Relaxed structures: amorphous SiO2/HfO2 with an oxide layer of 50% Te and 50% V

Each slab has the added oxide between SiO2 below and HfO2 above. Learned potentials melted, quenched and relaxed it. DFT then relaxed only its middle, for up to 12 steps.

A slab (Hf24O114Si24Te4V4), relaxed in r2SCAN:
170
Lattice="10.5 0 0 0 10.5 0 0 0 30" pbc="T T F"
O 3.56 4.599 5.168
O 1.228 3.155 5.371
O 6.222 5.467 5.422
O 5.62 2.829 5.494
O 1.014 5.761 5.521
O 0.452 0.403 5.765
Si 5.069 4.354 5.814
Si 2.032 4.522 5.82
O 8.871 6.285 5.836
O 6.392 0.08 5.879
O 6.923 8.059 5.943
O 0.21 8.219 6.026
Si 7.275 6.494 6.177
Si 0.953 1.858 6.332
Si 10.4 6.647 6.322
Si 6.131 1.59 6.446
Si 10.399 9.663 6.698
Si 7.186 9.444 6.758
O 2.431 1.623 6.941
O 8.786 9.761 6.868
O 7.603 1.926 7.005
O 10.278 2.245 7.386
O 4.848 4.446 7.421
O 2.263 4.556 7.432
O 5.017 1.381 7.6
O 8.531 4.134 7.761
O 7.056 6.276 7.769
Si 8.781 2.547 7.893
O 0.083 6.417 7.932
Si 3.51 1.493 8.133
O 0.661 9.747 8.144
O 6.623 9.384 8.293
Si 3.548 4.322 8.39
Si 7.683 5.137 8.699
O 3.064 0.186 8.943
O 3.448 2.837 9.038
O 8.515 2.116 9.413
Si 10.329 6.016 9.452
Si 1.562 10.225 9.478
O 3.683 5.384 9.589
O 6.616 4.474 9.704
O 8.751 5.808 9.708
O 0.613 4.656 9.905
Si 6.58 9.337 9.871
O 0.721 1.002 10.092
O 6.69 0.363 10.357
O 0.265 7.205 10.461
O 7.855 8.539 10.49
O 5.208 8.691 10.455
Si 7.759 1.494 10.699
O 1.839 9.314 10.782
Si 3.754 5.275 11.209
Si 6.533 4.121 11.277
Si 0.073 1.32 11.541
O 6.823 2.553 11.469
Si 0.935 4.304 11.473
O 8.984 1.029 11.629
O 2.518 4.411 11.735
O 5.043 4.47 11.753
O 3.819 6.8 11.771
O 0.374 2.865 11.879
Si 5.013 7.887 11.865
Si 0.059 7.017 12.056
O 6.425 7.137 12.146
Si 7.746 8.092 12.057
O 7.603 4.808 12.303
O 0.253 5.456 12.368
O 9.072 7.361 12.547
O 0.643 0.391 12.757
O 1.052 7.917 12.948
Te 1.983 9.557 12.895
O 7.502 9.373 12.988
O 4.732 8.922 13.087
Te 5.987 10.158 14.042
Te 7.461 4.323 14.172
O 9.329 4.159 14.275
O 1.449 4.716 14.714
O 4.072 0.486 14.795
O 7.247 5.968 14.927
O 1.565 9.511 14.903
O 5.813 2.308 15.507
V 0.064 4.734 15.457
O 6.369 9.168 15.509
Te 8.499 7.66 15.725
O 10.028 6.388 15.775
V 4.377 1.71 15.942
O 3.17 3.13 16.215
O 9.687 9.176 16.355
V 0.903 9.392 16.503
O 10.447 3.32 16.55
O 1.224 0.334 17.413
O 7.964 7.193 17.408
O 1.408 8.048 17.372
O 4.564 0.971 17.461
O 8.44 1.792 17.596
V 2.942 4.069 17.614
O 1.648 5.181 17.562
Si 9.345 3.104 17.719
O 4.348 4.955 17.915
O 8.611 4.508 18.044
O 2.766 2.793 18.916
O 10.263 2.662 19.073
Hf 1.293 6.693 19.093
O 9.963 7.681 19.145
O 6.538 10.035 19.069
Hf 8.463 6.246 19.195
O 3.156 7.725 19.209
O 6.421 2.169 19.308
O 9.909 10.473 19.316
Hf 4.907 0.761 19.42
Hf 8.077 0.827 19.353
Hf 1.171 0.967 19.352
O 6.447 6.979 19.43
O 2.996 0.113 19.48
Hf 4.553 6.288 19.572
O 10.402 5.349 19.926
O 2.624 5.332 20.075
O 8.02 4.696 20.63
O 4.955 4.633 20.671
Hf 6.551 8.651 20.714
Hf 6.522 3.422 20.806
Hf 3.088 3.561 20.789
Hf 9.867 3.68 20.78
Hf 9.948 8.929 20.757
Hf 2.964 9.004 20.798
O 4.867 9.863 20.952
O 8.144 9.921 20.995
O 1.176 10.11 20.985
O 8.325 2.166 21.116
O 1.253 2.515 21.145
O 1.274 7.568 21.1
O 4.63 2.139 21.156
O 8.321 7.403 21.172
O 4.693 7.399 21.281
O 2.991 3.351 22.866
O 6.494 3.354 22.863
O 9.985 3.357 22.867
O 3.007 8.6 22.859
O 6.501 8.604 22.859
O 9.993 8.605 22.866
O 2.996 0.825 23.055
O 6.5 0.828 23.054
O 9.998 0.827 23.058
O 3 6.073 23.059
O 6.5 6.075 23.062
O 9.999 6.079 23.069
Hf 1.247 1.941 23.349
Hf 4.748 1.942 23.344
Hf 8.248 1.946 23.346
Hf 1.252 7.188 23.349
Hf 4.751 7.191 23.346
Hf 8.248 7.194 23.351
Hf 3.002 9.853 24.444
Hf 6.501 9.856 24.444
Hf 9.999 9.858 24.449
Hf 2.997 4.605 24.452
Hf 6.496 4.605 24.451
Hf 9.995 4.606 24.456
O 1.241 3.309 24.822
O 4.747 3.311 24.819
O 8.241 3.313 24.824
O 1.256 8.559 24.816
O 4.755 8.562 24.817
O 8.245 8.564 24.823
O 1.249 0.5 24.875
O 4.749 0.504 24.869
O 8.251 0.507 24.872
O 1.251 5.751 24.881
O 4.745 5.754 24.877
O 8.246 5.756 24.881

A slab (Hf24O114Si24Te4V4), relaxed in r2SCAN:
170
Lattice="10.5 0 0 0 10.5 0 0 0 30" pbc="T T F"
O 8.038 7.598 5.241
O 1.297 8.131 5.326
O 9.515 9.741 5.264
O 1.614 5.299 5.444
O 1.598 0.231 5.491
O 8.597 4.931 5.626
O 2.584 2.646 5.74
O 6.602 9.758 5.72
Si 0.568 9.525 5.824
Si 8.099 9.102 5.871
O 4.185 0.449 6.202
O 0.085 3.268 6.238
Si 1.607 3.85 6.248
Si 8.619 6.443 6.205
Si 1.216 6.733 6.167
Si 2.69 1.112 6.323
O 10.165 6.702 6.606
Si 9.147 3.828 6.702
O 7.977 2.748 6.868
Si 5.559 10.349 6.86
O 2.138 6.81 7.502
O 8.351 9.051 7.483
O 0.426 9.484 7.45
O 6.371 1.012 7.607
O 7.773 6.522 7.578
O 2.039 4.202 7.767
O 2.243 1.185 7.893
O 9.152 0.88 8.068
Si 7.746 1.691 8.063
O 5.19 9.317 8.091
O 9.245 4.48 8.21
Si 9.56 9.828 8.238
Si 2.451 5.575 8.515
O 6.657 4.666 8.837
Si 8.066 5.465 8.758
O 4.051 5.562 8.76
O 2.754 9.474 9.312
Si 2.54 0.619 9.375
Si 4.384 9.725 9.428
O 7.554 2.241 9.537
O 4.16 0.849 9.657
Si 5.318 5.156 9.733
O 9.703 9.329 9.738
O 1.772 5.556 9.966
O 8.596 6.208 10.063
O 1.546 1.077 10.572
O 5.608 6.488 10.644
O 5.061 9.015 10.677
O 5.015 4.04 10.904
Si 7.726 1.819 11.066
O 8.098 0.261 11.23
Si 9.196 9.584 11.244
Si 1.792 6.395 11.343
O 0.346 7.145 11.282
Si 9.275 6.757 11.413
O 3.16 7.294 11.407
Si 4.765 7.624 11.444
O 8.747 2.932 11.668
O 6.306 1.92 11.799
O 8.58 8.189 11.807
Si 1.117 0.669 12.108
O 10.421 10.097 12.117
Si 5.637 3.328 12.239
O 9.041 5.587 12.495
O 1.765 5.503 12.699
Si 8.509 4.087 12.805
O 2.337 10.413 12.841
O 0.643 1.958 12.946
O 6.874 4.191 12.929
O 5.272 7.932 12.955
O 4.572 2.895 13.372
O 4.583 0.07 13.813
O 1.327 8.068 13.856
Te 6.12 9.481 13.892
O 9.394 3.606 14.075
V 1.551 6.394 14.257
Si 10.421 2.36 14.35
Te 2.81 9.363 14.357
O 9.394 1.113 14.776
V 5.021 2.063 14.922
O 6.472 1.086 15.098
O 2.903 6.342 15.125
O 0.18 6.033 15.231
O 1.01 2.571 15.501
O 5.592 8.695 15.463
O 5.556 3.463 15.699
O 1.839 10.222 15.688
O 8.176 8.192 15.816
O 3.668 1.702 15.871
Te 8.492 1.015 16.446
Hf 9.59 7.021 16.556
O 8.093 2.802 16.737
O 7.909 5.838 16.774
Hf 1.893 1.42 16.901
Hf 6.627 7.611 16.923
Hf 6.733 4.277 17.078
O 5.355 5.947 17.134
O 10.17 1.258 17.406
O 10.313 8.607 17.447
Te 3.609 6.342 17.946
O 4.991 8.65 17.863
O 10.46 5.919 18.176
O 3.794 0.553 18.362
O 1.742 2.613 18.507
O 3.256 4.647 18.642
O 7.494 7.762 18.687
O 6.34 3.904 18.894
V 4.94 9.974 18.889
O 1.411 0.211 18.982
O 6.468 0.271 18.963
O 1.911 7.722 19.059
Hf 0.305 8.992 19.273
Hf 10.445 1.844 19.412
O 4.329 6.773 19.67
V 10.414 5.675 19.811
O 0.297 3.966 19.881
O 8.612 2.394 19.957
O 9.476 10.486 19.961
Hf 2.39 3.717 20.208
O 8.751 5.31 20.179
O 9.821 7.489 20.326
O 4.108 9.469 20.427
Hf 7.641 0.506 20.623
Hf 2.722 0.576 20.576
O 3.665 2.285 20.583
Hf 7.276 3.851 20.587
Hf 7.765 7.289 20.58
Hf 2.886 7.649 20.735
O 1.563 5.799 20.951
O 1.176 1.942 21.084
O 6.94 9.121 21.12
O 1.533 9.219 21.146
O 6.488 2.091 21.217
O 6.551 5.735 21.169
O 2.591 0.415 22.773
O 7.841 0.415 22.778
O 2.589 3.915 22.776
O 7.841 3.914 22.779
O 2.591 7.415 22.772
O 7.843 7.414 22.778
O 0.063 0.415 22.966
O 5.313 0.415 22.97
O 0.061 3.916 22.97
O 5.311 3.913 22.969
O 0.062 7.415 22.969
O 5.315 7.414 22.969
Hf 1.177 2.166 23.257
Hf 6.429 2.165 23.262
Hf 1.177 5.666 23.256
Hf 6.428 5.663 23.26
Hf 1.178 9.165 23.255
Hf 6.429 9.164 23.259
Hf 3.841 0.413 24.36
Hf 9.094 0.413 24.361
Hf 3.84 3.912 24.36
Hf 9.091 3.914 24.364
Hf 3.841 7.413 24.357
Hf 9.092 7.415 24.362
O 2.546 2.166 24.732
O 7.798 2.167 24.737
O 2.545 5.669 24.731
O 7.796 5.666 24.736
O 2.547 9.168 24.729
O 7.797 9.167 24.735
O 4.988 2.164 24.787
O 10.239 2.163 24.783
O 4.986 5.662 24.782
O 10.238 5.665 24.785
O 4.988 9.163 24.782
O 10.24 9.165 24.782

A slab (Hf24O114Si24Te4V4), relaxed in r2SCAN:
170
Lattice="10.5 0 0 0 10.5 0 0 0 30" pbc="T T F"
O 3.55 8.438 5.213
O 6.117 7.909 5.275
O 8.722 7.001 5.446
O 0.806 8.001 5.408
O 2.307 5.9 5.655
Si 2.321 7.546 5.835
O 5.354 0.035 5.872
O 6.654 5.325 5.916
Si 4.986 8.916 5.9
Si 7.18 6.887 6.006
O 6.625 2.439 6.277
Si 10.06 7.42 6.312
O 7.717 10.283 6.741
Si 6.469 0.862 6.797
O 0.992 3.598 6.848
Si 6.401 3.985 6.858
Si 1.484 5.181 6.903
O 0.138 6.085 7.073
O 4.889 4.062 7.428
O 9.618 8.591 7.364
O 7.299 7.582 7.491
O 2.421 7.739 7.45
O 4.834 8.659 7.506
Si 8.091 9.01 7.728
O 7.447 4.266 8.057
O 2.571 5.163 8.129
Si 1.266 2.675 8.183
O 0.709 1.144 8.296
Si 3.432 8.661 8.3
O 2.777 10.134 8.293
O 6.251 1.048 8.422
O 2.889 2.609 8.374
Si 3.678 4.028 8.495
Si 1.54 0.105 9.244
O 7.704 9.422 9.222
O 0.658 3.471 9.48
Si 7.487 4.799 9.568
Si 6.823 0.199 9.677
O 8.829 5.648 9.77
O 3.662 8.105 9.754
O 0.651 9.388 9.854
O 6.207 5.727 9.96
O 4.168 4.237 10.055
O 5.47 10.286 10.434
O 2.083 0.803 10.59
O 7.878 0.999 10.57
O 7.524 3.55 10.598
Si 5.034 5.268 10.994
Si 0.505 3.528 11.097
O 9.805 7.566 11.131
Si 9.369 6.04 11.245
Si 3.408 7.852 11.305
Si 0.494 8.604 11.277
Si 8.201 2.331 11.408
O 9.806 2.513 11.509
O 0.1 5.026 11.578
O 4.083 6.434 11.584
O 1.839 7.771 11.627
O 1.875 3.036 11.843
Si 4.895 10.409 11.93
Si 2.453 1.524 11.988
O 4.061 1.288 12.149
O 3.991 9.082 12.184
O 8.172 5.981 12.326
O 5.781 4.83 12.381
O 0.155 9.516 12.571
O 7.562 2.151 12.87
O 6.178 10.31 12.878
O 1.817 0.814 13.286
Si 6.908 5.614 13.269
Si 0.939 10.1 13.873
Te 7.411 0.595 14.076
O 6.342 6.91 14.068
O 7.498 4.598 14.385
O 1.948 9.053 14.603
O 10.27 0.04 14.92
O 6.177 1.678 14.987
O 0.814 6.421 15.087
O 1.114 2.591 15.225
Te 2.541 7.312 15.165
O 6.501 9.562 15.301
O 8.92 2.425 15.415
V 6.083 7.927 15.563
O 3.964 2.534 15.742
V 8.279 4.031 15.811
O 4.41 7.986 15.917
Te 4.907 0.966 16.291
V 2.273 2.634 16.365
O 9.568 4.948 16.372
Te 9.922 1.127 16.485
V 0.18 6.401 16.809
O 8.288 0.399 16.919
O 6.917 7.429 16.887
O 9.721 7.636 16.88
O 7.168 4.004 17.026
O 1.963 7.479 16.957
O 2.162 1.057 17.104
O 2.072 4.162 17.114
O 5.823 1.573 17.762
O 0.634 5.998 18.543
O 6.045 9.387 18.763
O 0.791 9.527 18.837
O 0.674 2.448 18.855
O 6 5.956 18.907
O 8.517 5.969 18.9
O 3.297 9.495 18.908
Hf 7.35 0.514 18.965
O 3.249 2.505 18.985
O 8.295 2.464 18.953
O 3.147 5.979 19.026
O 8.536 9.338 18.979
Hf 7.32 4.35 19.119
Hf 7.18 7.683 19.137
Hf 2.066 7.828 19.128
Hf 1.947 0.716 19.211
Hf 1.996 4.204 19.186
O 5.761 3.97 20.327
O 5.799 0.823 20.369
Hf 9.807 2.457 20.384
Hf 4.611 5.953 20.388
Hf 9.86 6.01 20.413
Hf 9.919 9.449 20.411
Hf 4.695 9.476 20.36
Hf 4.544 2.4 20.488
O 0.576 7.665 20.54
O 0.491 4.296 20.553
O 5.778 7.721 20.64
O 0.501 0.738 20.678
O 8.491 0.673 20.79
O 3.278 7.758 20.83
O 3.247 0.684 20.877
O 3.262 4.216 20.895
O 8.479 4.251 20.851
O 8.499 7.659 20.869
O 4.396 2.465 22.531
O 9.645 2.463 22.529
O 4.397 5.954 22.529
O 9.645 5.96 22.529
O 4.399 9.455 22.525
O 9.651 9.457 22.529
O 1.866 2.458 22.72
O 7.117 2.46 22.723
O 1.867 5.957 22.72
O 7.118 5.957 22.725
O 1.871 9.458 22.727
O 7.122 9.456 22.718
Hf 2.983 0.709 23.01
Hf 8.235 0.71 23.005
Hf 2.986 4.209 23.012
Hf 8.235 4.209 23.012
Hf 2.986 7.707 23.007
Hf 8.238 7.707 23.011
Hf 0.397 2.458 24.114
Hf 5.648 2.458 24.116
Hf 0.399 5.957 24.114
Hf 5.648 5.956 24.117
Hf 0.398 9.457 24.116
Hf 5.651 9.455 24.109
O 1.542 0.709 24.539
O 4.351 0.71 24.481
O 6.793 0.705 24.53
O 9.599 0.712 24.482
O 1.546 4.205 24.537
O 4.353 4.215 24.49
O 6.797 4.205 24.541
O 9.603 4.215 24.487
O 1.548 7.705 24.537
O 4.355 7.708 24.48
O 6.798 7.709 24.538
O 9.605 7.71 24.486

A slab (Hf24O114Si24Te4V4), relaxed in r2SCAN:
170
Lattice="10.5 0 0 0 10.5 0 0 0 30" pbc="T T F"
O 10.174 3.996 5.215
O 0.719 6.55 5.283
O 10.313 9.225 5.375
O 7.575 3.194 5.517
O 9.475 1.37 5.606
O 2.319 4.42 5.593
O 6.128 1.006 5.693
Si 0.816 5 5.847
Si 9.132 2.937 5.923
O 4.923 3.544 5.867
Si 0.765 8.012 5.986
O 2.261 8.677 6.046
O 4.152 6.164 6.135
Si 6.217 2.586 6.194
Si 10.264 0.127 6.26
O 5.412 8.695 6.269
O 3.888 0.28 6.446
Si 3.755 4.588 6.366
O 1.303 0.606 6.476
Si 5.433 10.312 6.587
Si 2.505 10.096 6.848
Si 4.936 7.294 7.012
O 0.504 5.069 7.445
O 9.269 3.171 7.527
O 6.242 6.45 7.459
O 0.287 7.834 7.531
O 9.679 10.195 7.723
O 6.409 2.52 7.819
O 3.454 4.271 7.93
O 8.171 8.088 7.88
O 6.099 10.469 8.07
Si 9.75 4.507 8.312
O 4.032 7.667 8.316
Si 9.619 8.668 8.28
O 8.523 5.543 8.439
O 2.544 9.824 8.441
Si 7.463 6.754 8.452
Si 6.594 1.3 8.88
Si 3.317 8.72 9.334
O 8.117 1.185 9.465
Si 3.211 4.114 9.498
O 2.116 2.901 9.838
O 10.241 4.162 9.796
O 9.806 8.411 9.846
O 6.848 7.049 9.909
O 5.674 1.535 10.186
O 4.677 4.087 10.231
O 2.505 5.393 10.222
O 2.228 8.102 10.35
O 4.455 9.415 10.262
Si 0.699 3.182 10.661
Si 8.779 1.158 10.966
O 10.241 1.902 11.004
Si 9.478 8.659 11.406
Si 6.836 7.051 11.522
O 8.883 10.144 11.506
Si 6.019 1.605 11.774
Si 5.095 4.42 11.784
Si 2.287 5.236 11.836
O 7.63 1.766 11.944
O 6.289 5.542 11.921
O 8.367 7.549 11.943
Si 4.698 9.33 11.864
O 1.189 4.019 11.996
Si 1.932 8.154 11.959
O 5.784 8.139 12.12
O 0.404 8.68 12.18
O 5.326 0.252 12.408
O 5.452 2.972 12.445
O 3.724 4.898 12.519
O 1.797 6.615 12.461
O 3.244 8.967 12.545
O 0.883 0.559 14.112
O 1.536 8.178 14.707
O 9.299 1.798 14.999
Te 10.306 7.304 15.084
O 9.573 9.293 15.123
V 10.307 0.356 15.279
Te 0.954 3.687 15.33
O 6.326 5.942 15.301
O 0.958 5.573 15.354
O 6.7 1.872 15.715
Te 4.863 2.242 15.871
O 2.558 3.298 16.108
O 4.199 8.761 16.149
O 8.56 6.923 16.322
Hf 2.219 8.836 16.404
Te 6.006 9.227 16.538
O 1.259 0.071 16.587
V 7.21 5.924 16.629
Hf 8.422 2.379 16.701
O 7.791 4.303 16.766
O 10.329 3.517 16.911
O 0.494 7.639 16.871
O 4.847 0.583 17.028
O 5.055 3.667 17.024
O 9.437 0.718 17.258
O 6.084 7.503 17.444
O 6.847 9.831 18.239
Hf 0.4 0.19 18.514
O 1.81 8.936 18.459
O 6.606 2.199 18.698
O 1.422 5.568 18.678
O 1.083 2.097 18.831
O 6.616 5.586 18.758
O 9.408 5.689 18.778
O 4.23 5.87 18.794
O 8.921 2.541 18.917
Hf 0.21 7.277 18.944
O 4.545 8.9 18.93
O 9.645 9.072 18.868
O 4.042 2.181 18.987
Hf 0.179 3.942 19.008
Hf 5.385 3.882 19.031
Hf 5.378 0.584 19.099
V 5.341 7.248 19.179
O 6.743 7.579 20.197
Hf 2.871 9.056 20.244
Hf 8.183 9.351 20.183
O 1.644 0.183 20.303
Hf 2.549 2.04 20.286
V 7.913 2.21 20.252
Hf 2.744 5.618 20.255
Hf 8.086 5.651 20.252
O 6.929 0.604 20.489
O 6.955 3.73 20.529
O 1.645 3.877 20.503
O 1.605 7.395 20.469
O 9.349 0.521 20.608
O 4.138 0.31 20.711
O 9.431 4.031 20.735
O 4.21 4.081 20.696
O 4.177 7.324 20.734
O 9.274 7.406 20.679
O 2.98 2.183 22.349
O 8.231 2.186 22.353
O 2.972 5.669 22.352
O 8.222 5.67 22.353
O 2.979 9.173 22.35
O 8.231 9.173 22.351
O 0.254 2.175 22.543
O 5.505 2.179 22.546
O 0.248 5.672 22.548
O 0.255 9.17 22.54
O 5.501 9.174 22.547
O 5.498 5.678 22.552
Hf 4.39 0.428 22.835
Hf 9.641 0.422 22.833
Hf 4.384 3.926 22.838
Hf 9.631 3.922 22.839
Hf 4.384 7.425 22.839
Hf 9.636 7.421 22.836
Hf 1.722 2.174 23.931
Hf 6.973 2.178 23.936
Hf 1.717 5.67 23.935
Hf 6.968 5.675 23.939
Hf 1.721 9.17 23.931
Hf 6.971 9.175 23.933
O 3.012 0.426 24.3
O 8.264 0.427 24.3
O 3.008 3.924 24.309
O 8.258 3.926 24.314
O 3.009 7.423 24.306
O 8.261 7.423 24.304
O 0.574 0.42 24.358
O 5.824 0.426 24.361
O 0.567 3.922 24.365
O 5.817 3.926 24.367
O 0.57 7.423 24.363
O 5.82 7.43 24.369

A slab (Hf24O114Si24Te4V4), relaxed in r2SCAN:
170
Lattice="10.5 0 0 0 10.5 0 0 0 30" pbc="T T F"
O 3.506 0.895 5.182
O 6.03 0.002 5.309
O 0.724 1.404 5.332
O 8.492 1.073 5.41
O 3.828 8.836 5.621
Si 4.524 10.298 5.845
Si 2.151 1.126 6.065
Si 9.848 1.529 6.19
O 7.426 4.479 6.239
O 1.508 7.546 6.183
Si 7.138 0.727 6.255
O 4.62 3.964 6.294
O 1.972 4.996 6.391
O 9.909 5.659 6.473
O 9.697 3.078 6.596
Si 2.565 8.672 6.665
O 6.497 2.115 6.826
O 1.912 10.171 6.787
Si 6.124 3.7 6.897
Si 8.919 4.444 6.944
Si 0.924 6.165 6.857
O 2.488 2.455 6.961
Si 3.104 3.962 6.962
O 7.571 10.186 7.439
O 4.598 0.019 7.483
O 9.974 0.565 7.503
O 3.237 8.404 8.14
Si 8.942 10.105 8.321
O 6.092 4.233 8.441
O 3.309 4.565 8.427
O 0.801 6.593 8.426
O 8.658 4.427 8.563
O 9.435 8.549 8.555
Si 4.135 9.627 8.768
Si 7.281 4.592 9.422
Si 10.43 7.565 9.429
O 3.122 0.183 9.47
O 8.806 0.24 9.765
Si 3.37 3.843 9.928
O 5.129 9.177 9.934
O 2.236 2.67 9.971
O 6.971 6.054 10.007
O 7.482 8.706 10.248
O 4.701 2.997 10.323
O 6.312 0.945 10.364
O 9.352 6.78 10.364
Si 2.33 1.125 10.482
O 9.607 2.417 10.527
O 0.919 8.244 10.55
O 0.841 0.51 10.603
O 7.219 3.483 10.599
Si 6.402 9.846 10.701
Si 7.821 7.204 10.769
Si 9.8 0.845 10.869
Si 6.028 2.419 11.009
O 3.172 4.973 11.055
Te 9.681 3.802 11.806
O 3.08 1.024 11.927
Si 1.227 8.126 12.158
O 9.318 0.168 12.269
O 7.534 7.226 12.335
O 6.534 9.887 12.328
O 0.69 2.932 12.454
O 2.167 6.87 12.455
O 6.021 2.415 12.637
Si 3.195 5.611 12.565
O 8.581 2.782 12.919
O 10.317 7.759 12.943
O 1.794 9.47 12.865
O 4.618 6.248 12.975
Si 2.678 0.275 13.309
O 7.005 4.751 13.364
Te 8.1 9.64 13.406
Si 7.13 3.186 13.581
O 2.656 4.522 13.649
O 10.222 4.926 13.754
Hf 6.341 6.506 13.889
O 4.052 10.231 14.031
V 10.045 6.557 14.223
O 2.017 1.365 14.301
Hf 1.304 3.211 14.328
O 7.667 0.604 14.44
O 6.191 8.65 14.739
O 8.553 6.823 14.844
O 9.941 2.381 15.236
O 7.27 2.813 15.158
O 0.86 6.766 15.354
O 5.806 5.863 15.642
Te 4.757 9.495 15.627
V 8.566 1.633 15.73
O 9.461 10.384 16.115
O 1.286 4.133 16.219
O 5.425 0.555 16.424
O 1.515 9.416 16.432
V 1.674 5.737 16.547
O 3.365 5.953 16.483
Si 4.903 5.357 16.853
O 4.851 3.755 16.976
V 0.319 10.193 17.168
O 8.216 1.857 17.412
O 0.804 1.279 17.569
Hf 5.246 2.038 17.889
O 0.964 6.281 17.954
O 5.328 6.184 18.159
O 3.512 1.616 18.524
O 0 9.261 18.806
O 2.66 4.128 18.927
Hf 1.705 2.36 19.02
O 6.678 3.623 19.026
O 3.161 8.015 19.004
O 6.599 8.887 18.994
O 10.131 3.377 19.197
Te 8.319 7.651 19.237
Hf 8.28 2.455 19.349
O 6.299 1.178 19.444
Hf 1.339 7.631 19.523
Hf 4.987 7.607 19.555
O 9.758 6.579 19.981
O 7.1 6.565 20.132
O 1.185 1.042 20.392
O 8.606 0.853 20.531
Hf 6.701 10.148 20.61
Hf 3.153 4.738 20.706
Hf 6.389 4.724 20.67
Hf 10.352 4.742 20.684
O 1.571 6.04 20.71
Hf 10.364 10.252 20.728
O 4.711 6.054 20.781
O 8.452 8.806 20.836
O 8.361 3.836 21.064
O 5.149 8.93 21.125
O 1.444 3.522 21.159
O 4.836 3.527 21.156
O 1.141 8.734 21.163
O 3.143 4.753 22.801
O 6.648 4.752 22.797
O 10.158 4.753 22.801
O 3.152 10.002 22.809
O 6.655 10.003 22.81
O 10.157 10.004 22.805
O 3.155 2.226 23.002
O 6.659 2.227 22.999
O 10.157 2.226 23.003
O 3.151 7.477 23.002
O 6.652 7.476 22.993
O 10.151 7.478 22.996
Hf 1.405 3.344 23.289
Hf 4.905 3.342 23.283
Hf 8.409 3.341 23.286
Hf 1.401 8.594 23.29
Hf 4.902 8.594 23.293
Hf 8.403 8.594 23.289
Hf 3.156 0.757 24.392
Hf 6.658 0.759 24.392
Hf 10.157 0.755 24.393
Hf 3.148 6.004 24.386
Hf 6.65 6.007 24.382
Hf 10.151 6.008 24.386
O 1.408 1.906 24.82
O 4.909 1.906 24.812
O 8.406 1.907 24.819
O 1.402 4.714 24.763
O 4.898 4.713 24.752
O 8.402 4.716 24.753
O 1.397 7.157 24.816
O 4.903 7.154 24.814
O 8.399 7.156 24.813
O 1.404 9.963 24.764
O 4.905 9.964 24.766
O 8.41 9.964 24.762
